Relaxed structures: P-3m1 AgScSe2(10-14) on Fd-3m Si(100)

1 cell of AgScSe2(10-14) on 4 of Si(100), with [1-210] along [011]; the film is strained by +2.5% and −1.1% in the plane and −0.8% along its normal. The learned potential PET-MAD placed the film on the substrate, for up to three pairs of terminations. DFT then relaxed up to 6 Å on each side of the interface, with the rest of the substrate held and the rest of the film rigid, and the same atoms of each slab alone.

The interface (15 Ag, 8 H, 15 Sc, 30 Se and 68 Si atoms), relaxed in r2SCAN+rVV10:
136
Lattice="3.8403 0 0 0 15.3612 0 0 0 60.48" pbc="T T F"
H 1.923 1.659 6.916
H 1.923 5.5 6.916
H 1.923 9.34 6.916
H 1.923 13.18 6.916
H 1.915 3.691 8.066
H 1.915 7.531 8.066
H 1.915 11.371 8.066
H 1.915 15.211 8.066
Si 1.92 2.223 8.29
Si 1.92 6.063 8.29
Si 1.92 9.904 8.29
Si 1.92 13.744 8.29
Si 3.839 1.895 9.581
Si 3.839 5.736 9.581
Si 3.839 9.576 9.581
Si 3.839 13.416 9.581
Si 0 3.818 10.937
Si 0 7.658 10.937
Si 0 11.498 10.937
Si 0 15.339 10.937
Si 1.92 0.002 12.293
Si 1.92 3.842 12.293
Si 1.92 7.683 12.293
Si 1.92 11.523 12.293
Si 1.92 1.92 13.648
Si 1.92 5.76 13.648
Si 1.92 9.601 13.648
Si 1.92 13.441 13.648
Si 0 1.92 15.006
Si 0 5.76 15.006
Si 0 9.601 15.006
Si 0 13.441 15.006
Si 0 0 16.363
Si 0 3.84 16.363
Si 0 7.681 16.363
Si 0 11.521 16.363
Si 1.92 0 17.721
Si 1.92 3.84 17.721
Si 1.92 7.681 17.721
Si 1.92 11.521 17.721
Si 1.92 1.92 19.079
Si 1.92 5.76 19.079
Si 1.92 9.601 19.079
Si 1.92 13.441 19.079
Si 0 1.92 20.437
Si 0 5.76 20.437
Si 0 9.601 20.437
Si 0 13.441 20.437
Si 0 0 21.794
Si 0 3.84 21.794
Si 0 7.681 21.794
Si 0 11.521 21.794
Si 1.92 0 23.152
Si 1.92 3.84 23.152
Si 1.92 7.681 23.152
Si 1.92 11.521 23.152
Si 1.92 1.92 24.51
Si 1.92 5.76 24.51
Si 1.92 9.601 24.51
Si 1.92 13.441 24.51
Si 0.001 9.545 25.84
Si 0.003 1.925 25.91
Si 3.84 5.757 25.888
Si 0.001 13.464 25.855
Si 0.003 11.498 27.103
Si 0.02 3.851 27.287
Si 3.837 7.671 27.264
Si 0 15.344 27.287
Si 1.921 11.39 28.414
Si 1.914 7.675 28.648
Si 1.919 0.06 28.689
Si 1.944 3.875 28.668
Si 1.931 13.287 29.731
Si 2.014 9.632 29.933
Si 2.032 5.785 30.046
Si 1.925 1.98 30.059
Se 0.004 12.753 31.112
Ag 0.096 6.396 31.487
Ag 0.011 1.896 31.661
Sc 3.227 10.131 32.311
Se 2.117 15.292 32.801
Se 1.208 8.395 32.954
Sc 0.201 13.716 33.73
Se 2.126 11.776 34.147
Se 0.291 2.937 34.172
Ag 3.098 8.305 34.861
Sc 2.209 1.331 35.092
Se 2.23 5.954 35.689
Se 0.278 14.846 36.035
Ag 0.316 11.842 36.434
Sc 0.31 4.34 36.506
Se 0.319 9.102 37.11
Se 2.24 2.606 37.419
Sc 2.239 7.403 38.001
Ag 2.238 15.087 38.001
Se 2.239 12.199 38.579
Se 0.32 5.703 38.888
Ag 0.318 2.823 39.469
Sc 0.319 10.501 39.469
Se 0.319 15.296 40.047
Se 2.24 8.8 40.357
Ag 2.238 5.921 40.938
Sc 2.239 13.598 40.938
Se 2.239 3.033 41.516
Se 0.32 11.898 41.825
Sc 0.319 1.334 42.407
Ag 0.318 9.018 42.407
Se 0.319 6.13 42.985
Se 2.24 14.995 43.294
Sc 2.239 4.432 43.875
Ag 2.238 12.116 43.875
Se 2.239 9.227 44.453
Se 0.32 2.731 44.762
Sc 0.319 7.529 45.344
Ag 0.318 15.213 45.344
Se 0.319 12.325 45.922
Se 2.24 5.829 46.231
Ag 2.238 2.949 46.812
Sc 2.239 10.627 46.812
Se 2.239 0.061 47.39
Se 0.32 8.926 47.699
Sc 0.319 13.74 48.243
Ag 0.317 6.012 48.251
Se 0.32 3.126 48.863
Se 2.24 12.047 49.099
Sc 2.239 1.511 49.741
Ag 2.237 8.888 49.867
Se 2.24 6.082 50.281
Ag 0.317 11.122 50.642
Se 0.321 15.001 50.611
Sc 0.321 4.429 51.363
Se 2.242 2.754 52.156
Se 0.319 9.152 52.165
Ag 2.241 0.159 52.352
Sc 2.24 7.314 52.591
Se 0.32 5.817 53.582

The strained slab of P-3m1 AgScSe2(10-14) alone (15 Ag, 15 Sc and 30 Se atoms), relaxed in r2SCAN+rVV10:
60
Lattice="3.8403 0 0 0 15.3612 0 0 0 35.84" pbc="T T F"
Se 0.397 11.868 6.826
Ag 0.398 1.336 7.798
Sc 2.317 10.387 7.835
Se 2.319 14.999 8.017
Se 0.397 8.535 8.332
Sc 0.398 13.368 9.005
Ag 0.402 6.141 9.301
Se 0.401 3.102 9.6
Se 2.318 11.761 10.076
Sc 2.321 1.263 10.424
Ag 2.312 8.785 10.44
Se 2.322 5.933 11.191
Se 0.4 14.93 11.318
Sc 0.402 4.24 12.046
Ag 0.4 12.005 12.047
Se 0.402 9.037 12.57
Se 2.323 2.541 12.879
Sc 2.322 7.339 13.461
Ag 2.321 15.023 13.461
Se 2.322 12.135 14.039
Se 0.403 5.639 14.348
Ag 0.401 2.759 14.929
Sc 0.402 10.437 14.929
Se 0.402 15.232 15.507
Se 2.323 8.736 15.816
Ag 2.321 5.856 16.398
Sc 2.322 13.534 16.398
Se 2.322 2.968 16.976
Se 0.403 11.833 17.285
Sc 0.402 1.27 17.866
Ag 0.401 8.954 17.866
Se 0.402 6.066 18.444
Se 2.323 14.931 18.754
Sc 2.322 4.367 19.335
Ag 2.321 12.051 19.335
Se 2.322 9.163 19.913
Se 0.403 2.667 20.222
Sc 0.402 7.465 20.804
Ag 0.401 15.149 20.804
Se 0.402 12.261 21.382
Se 2.323 5.764 21.691
Ag 2.321 2.885 22.272
Sc 2.322 10.562 22.272
Se 2.322 15.358 22.85
Se 0.403 8.862 23.159
Ag 0.4 5.948 23.711
Sc 0.402 13.676 23.703
Se 0.403 3.062 24.323
Se 2.322 11.983 24.559
Sc 2.322 1.447 25.201
Ag 2.32 8.824 25.327
Se 2.322 6.018 25.741
Ag 0.4 11.058 26.102
Se 0.403 14.937 26.07
Sc 0.403 4.365 26.823
Se 2.325 2.69 27.616
Se 0.402 9.088 27.625
Ag 2.324 0.095 27.812
Sc 2.322 7.249 28.051
Se 0.403 5.753 29.042
